Relaxed structures from a DFT study of CCHCHC(C)C adsorbed on Ru(10-15)

They can include metastable forms and reference structures, such as a clean host or a free molecule. Learned potentials proposed many of the starting structures, and made any amorphous part.

A slab (C6H2Ru80), relaxed in rev-vdW-DF2 with the first 40 atoms held:
88
Lattice="12.5651 0 0 -1.1695 10.7792 0 0 0 25" pbc="T T F"
Ru 6.883 0.747 6
Ru 6.591 3.442 6
Ru 6.299 6.136 6
Ru 6.006 8.831 6
Ru 0.308 0.034 6.134
Ru 0.016 2.728 6.134
Ru -0.276 5.423 6.134
Ru -0.569 8.118 6.134
Ru 4.544 1.856 6.803
Ru 4.252 4.551 6.803
Ru 3.96 7.246 6.803
Ru 3.667 9.941 6.803
Ru 10.535 1.143 6.937
Ru 10.242 3.838 6.937
Ru 9.95 6.533 6.937
Ru 9.657 9.227 6.937
Ru 2.498 0.271 7.607
Ru 2.205 2.966 7.607
Ru 1.913 5.661 7.607
Ru 1.621 8.355 7.607
Ru 8.196 2.252 7.741
Ru 7.903 4.947 7.741
Ru 7.611 7.642 7.741
Ru 7.318 10.337 7.741
Ru 0.159 1.381 8.411
Ru -0.134 4.075 8.411
Ru -0.426 6.77 8.411
Ru -0.718 9.465 8.411
Ru 6.149 0.667 8.544
Ru 5.857 3.362 8.544
Ru 5.564 6.057 8.544
Ru 5.272 8.752 8.544
Ru 10.385 2.49 9.214
Ru 10.092 5.185 9.214
Ru 9.8 7.88 9.214
Ru 9.508 10.574 9.214
Ru 3.81 1.777 9.348
Ru 3.518 4.471 9.348
Ru 3.225 7.166 9.348
Ru 2.933 9.861 9.348
Ru 8.331 0.896 9.992
Ru 8.056 3.592 10.031
Ru 7.766 6.294 10.016
Ru 7.465 8.994 10.02
Ru 1.766 0.186 10.117
Ru 1.471 2.889 10.116
Ru 1.187 5.579 10.111
Ru 0.894 8.273 10.111
Ru 5.984 2.019 10.79
Ru 5.708 4.719 10.798
Ru 5.42 7.396 10.795
Ru 5.111 10.085 10.783
Ru 11.68 3.997 10.93
Ru 11.385 6.696 10.944
Ru 11.096 9.395 10.948
Ru 11.99 1.302 10.966
Ru 3.912 0.416 11.627
Ru 3.623 3.13 11.631
Ru 3.344 5.826 11.647
Ru 3.052 8.499 11.649
Ru 9.664 2.454 11.739
Ru 9.049 7.811 11.744
Ru 9.345 5.1 11.753
Ru 8.798 10.451 11.79
Ru 1.631 1.536 12.31
Ru 1.309 4.25 12.332
Ru 0.995 6.916 12.322
Ru 0.773 9.584 12.327
Ru 7.286 3.591 12.527
Ru 6.97 6.208 12.478
Ru 6.642 8.892 12.479
Ru 7.513 0.819 12.584
Ru 11.608 5.354 13.088
Ru 11.322 8.046 13.092
C 9.358 0.98 13.196
Ru 5.274 1.964 13.244
Ru 11.977 2.673 13.181
Ru 4.985 4.68 13.233
Ru 4.736 7.332 13.235
Ru 4.398 9.988 13.235
Ru 11.12 10.752 13.165
C 7.095 2.14 14.076
C 11.344 1.179 14.334
C 9.958 1.494 14.401
C 7.88 2.558 15.178
C 9.221 2.233 15.364
H 7.399 3.189 15.934
H 9.75 2.602 16.246

A slab (C6H2Ru80), relaxed in rev-vdW-DF2 with the first 40 atoms held:
88
Lattice="12.5651 0 0 -1.1695 10.7792 0 0 0 25" pbc="T T F"
Ru 6.883 0.747 6
Ru 6.591 3.442 6
Ru 6.299 6.136 6
Ru 6.006 8.831 6
Ru 0.308 0.034 6.134
Ru 0.016 2.728 6.134
Ru -0.276 5.423 6.134
Ru -0.569 8.118 6.134
Ru 4.544 1.856 6.803
Ru 4.252 4.551 6.803
Ru 3.96 7.246 6.803
Ru 3.667 9.941 6.803
Ru 10.535 1.143 6.937
Ru 10.242 3.838 6.937
Ru 9.95 6.533 6.937
Ru 9.657 9.227 6.937
Ru 2.498 0.271 7.607
Ru 2.205 2.966 7.607
Ru 1.913 5.661 7.607
Ru 1.621 8.355 7.607
Ru 8.196 2.252 7.741
Ru 7.903 4.947 7.741
Ru 7.611 7.642 7.741
Ru 7.318 10.337 7.741
Ru 0.159 1.381 8.411
Ru -0.134 4.075 8.411
Ru -0.426 6.77 8.411
Ru -0.718 9.465 8.411
Ru 6.149 0.667 8.544
Ru 5.857 3.362 8.544
Ru 5.564 6.057 8.544
Ru 5.272 8.752 8.544
Ru 10.385 2.49 9.214
Ru 10.092 5.185 9.214
Ru 9.8 7.88 9.214
Ru 9.508 10.574 9.214
Ru 3.81 1.777 9.348
Ru 3.518 4.471 9.348
Ru 3.225 7.166 9.348
Ru 2.933 9.861 9.348
Ru 8.318 0.895 10.011
Ru 8.038 3.612 10.023
Ru 7.764 6.307 10.028
Ru 7.441 8.97 10.013
Ru 1.775 0.192 10.121
Ru 1.474 2.9 10.117
Ru 1.183 5.577 10.118
Ru 0.899 8.275 10.117
Ru 6.001 2.033 10.792
Ru 5.711 4.703 10.792
Ru 5.396 7.366 10.757
Ru 5.117 10.09 10.787
Ru 11.973 1.314 10.945
Ru 11.393 6.714 10.944
Ru 11.11 9.406 10.927
Ru 11.667 3.991 10.963
Ru 3.932 0.434 11.63
Ru 3.644 3.127 11.64
Ru 3.049 8.508 11.639
Ru 9.641 2.45 11.703
Ru 9.346 5.142 11.738
Ru 3.347 5.802 11.66
Ru 8.78 10.469 11.713
Ru 9.053 7.817 11.862
Ru 1.608 1.549 12.327
Ru 1.262 4.239 12.345
Ru 1.049 6.901 12.318
Ru 0.726 9.622 12.333
Ru 6.959 6.213 12.471
Ru 6.599 8.883 12.54
Ru 7.371 3.462 12.609
Ru 7.565 0.861 12.711
Ru 12.248 0.021 13.115
Ru 11.856 2.626 13.127
Ru 11.616 5.41 13.094
Ru 11.333 8.056 13.133
Ru 5.282 1.934 13.236
Ru 5.046 4.629 13.228
Ru 4.712 7.32 13.226
Ru 4.356 10.025 13.244
C 9.682 9.139 13.5
C 7.548 10.262 13.54
C 8.824 2.184 13.566
C 8.897 10.261 14.017
C 9.993 2.01 14.408
C 10.66 0.706 14.614
H 10.158 2.765 15.194
H 11.223 0.593 15.548

A slab (C6H2Ru80), relaxed in rev-vdW-DF2 with the first 40 atoms held:
88
Lattice="12.5651 0 0 -1.1695 10.7792 0 0 0 25" pbc="T T F"
Ru 6.883 0.747 6
Ru 6.591 3.442 6
Ru 6.299 6.136 6
Ru 6.006 8.831 6
Ru 0.308 0.034 6.134
Ru 0.016 2.728 6.134
Ru -0.276 5.423 6.134
Ru -0.569 8.118 6.134
Ru 4.544 1.856 6.803
Ru 4.252 4.551 6.803
Ru 3.96 7.246 6.803
Ru 3.667 9.941 6.803
Ru 10.535 1.143 6.937
Ru 10.242 3.838 6.937
Ru 9.95 6.533 6.937
Ru 9.657 9.227 6.937
Ru 2.498 0.271 7.607
Ru 2.205 2.966 7.607
Ru 1.913 5.661 7.607
Ru 1.621 8.355 7.607
Ru 8.196 2.252 7.741
Ru 7.903 4.947 7.741
Ru 7.611 7.642 7.741
Ru 7.318 10.337 7.741
Ru 0.159 1.381 8.411
Ru -0.134 4.075 8.411
Ru -0.426 6.77 8.411
Ru -0.718 9.465 8.411
Ru 6.149 0.667 8.544
Ru 5.857 3.362 8.544
Ru 5.564 6.057 8.544
Ru 5.272 8.752 8.544
Ru 10.385 2.49 9.214
Ru 10.092 5.185 9.214
Ru 9.8 7.88 9.214
Ru 9.508 10.574 9.214
Ru 3.81 1.777 9.348
Ru 3.518 4.471 9.348
Ru 3.225 7.166 9.348
Ru 2.933 9.861 9.348
Ru 8.345 0.905 9.996
Ru 8.049 3.599 10.02
Ru 7.768 6.3 10.001
Ru 7.473 8.992 10.007
Ru 1.774 0.181 10.106
Ru 1.456 2.89 10.092
Ru 1.188 5.588 10.119
Ru 0.896 8.272 10.12
Ru 5.988 2.015 10.813
Ru 5.704 4.716 10.81
Ru 5.426 7.402 10.796
Ru 5.125 10.107 10.802
Ru 11.946 1.292 10.932
Ru 11.684 3.99 10.931
Ru 11.384 6.689 10.938
Ru 11.097 9.381 10.916
Ru 3.935 0.416 11.637
Ru 3.68 3.131 11.615
Ru 3.354 5.835 11.647
Ru 9.322 5.099 11.747
Ru 9.048 7.799 11.74
Ru 3.049 8.516 11.661
Ru 8.747 10.486 11.748
Ru 9.598 2.409 11.762
Ru 0.981 6.925 12.334
Ru 0.723 9.591 12.32
Ru 1.546 1.502 12.375
Ru 1.258 4.301 12.394
Ru 7.566 0.827 12.483
Ru 7.297 3.523 12.468
Ru 7.011 6.235 12.471
Ru 6.683 8.911 12.468
Ru 11.587 5.333 13.079
Ru 11.296 8.074 13.074
Ru 10.986 10.714 13.148
Ru 11.783 2.686 13.157
Ru 4.751 7.342 13.233
Ru 4.462 10.028 13.238
Ru 5.301 1.872 13.332
C 2.539 2.976 13.272
Ru 5.011 4.737 13.322
C 0.555 1.426 14.154
C 4.498 3.267 14.482
C 3.123 2.84 14.588
C 1.103 1.723 15.431
C 2.358 2.299 15.65
H 0.515 1.434 16.311
H 2.754 2.355 16.667

A slab (C6H2Ru80), relaxed in rev-vdW-DF2 with the first 40 atoms held:
88
Lattice="12.5651 0 0 -1.1695 10.7792 0 0 0 25" pbc="T T F"
Ru 6.883 0.747 6
Ru 6.591 3.442 6
Ru 6.299 6.136 6
Ru 6.006 8.831 6
Ru 0.308 0.034 6.134
Ru 0.016 2.728 6.134
Ru -0.276 5.423 6.134
Ru -0.569 8.118 6.134
Ru 4.544 1.856 6.803
Ru 4.252 4.551 6.803
Ru 3.96 7.246 6.803
Ru 3.667 9.941 6.803
Ru 10.535 1.143 6.937
Ru 10.242 3.838 6.937
Ru 9.95 6.533 6.937
Ru 9.657 9.227 6.937
Ru 2.498 0.271 7.607
Ru 2.205 2.966 7.607
Ru 1.913 5.661 7.607
Ru 1.621 8.355 7.607
Ru 8.196 2.252 7.741
Ru 7.903 4.947 7.741
Ru 7.611 7.642 7.741
Ru 7.318 10.337 7.741
Ru 0.159 1.381 8.411
Ru -0.134 4.075 8.411
Ru -0.426 6.77 8.411
Ru -0.718 9.465 8.411
Ru 6.149 0.667 8.544
Ru 5.857 3.362 8.544
Ru 5.564 6.057 8.544
Ru 5.272 8.752 8.544
Ru 10.385 2.49 9.214
Ru 10.092 5.185 9.214
Ru 9.8 7.88 9.214
Ru 9.508 10.574 9.214
Ru 3.81 1.777 9.348
Ru 3.518 4.471 9.348
Ru 3.225 7.166 9.348
Ru 2.933 9.861 9.348
Ru 8.345 0.896 10.007
Ru 8.052 3.598 10.005
Ru 7.765 6.291 10.007
Ru 7.469 8.993 10.015
Ru 1.767 0.206 10.073
Ru 1.474 2.892 10.121
Ru 1.181 5.576 10.101
Ru 0.884 8.287 10.112
Ru 6.006 2.016 10.797
Ru 5.705 4.712 10.814
Ru 5.417 7.394 10.806
Ru 5.107 10.101 10.819
Ru 11.968 1.303 10.917
Ru 11.68 3.995 10.918
Ru 11.097 9.386 10.934
Ru 11.381 6.695 10.95
Ru 3.915 0.424 11.636
Ru 3.337 5.787 11.594
Ru 3.063 8.501 11.649
Ru 9.619 2.404 11.744
Ru 3.629 3.117 11.655
Ru 9.006 7.787 11.75
Ru 9.333 5.094 11.751
Ru 8.737 10.491 11.75
Ru 1.562 1.53 12.325
Ru 1.26 4.223 12.318
Ru 1.006 6.906 12.376
Ru 0.657 9.666 12.388
Ru 7.582 0.831 12.471
Ru 7.277 3.509 12.481
Ru 7.068 6.175 12.461
Ru 6.697 8.95 12.491
Ru 11.885 2.657 13.068
Ru 11.545 5.293 13.086
Ru 11.341 8.053 13.143
Ru 10.951 10.777 13.073
Ru 5.328 1.927 13.223
Ru 4.976 4.546 13.312
Ru 4.743 7.344 13.302
Ru 4.365 9.979 13.291
C 3.094 8.351 13.726
C 0.648 8.347 13.901
C 4.14 5.902 14.444
C 1.895 7.796 14.366
C 2.002 6.708 15.313
C 3.098 5.867 15.4
H 1.13 6.514 15.944
H 3.085 5.065 16.146
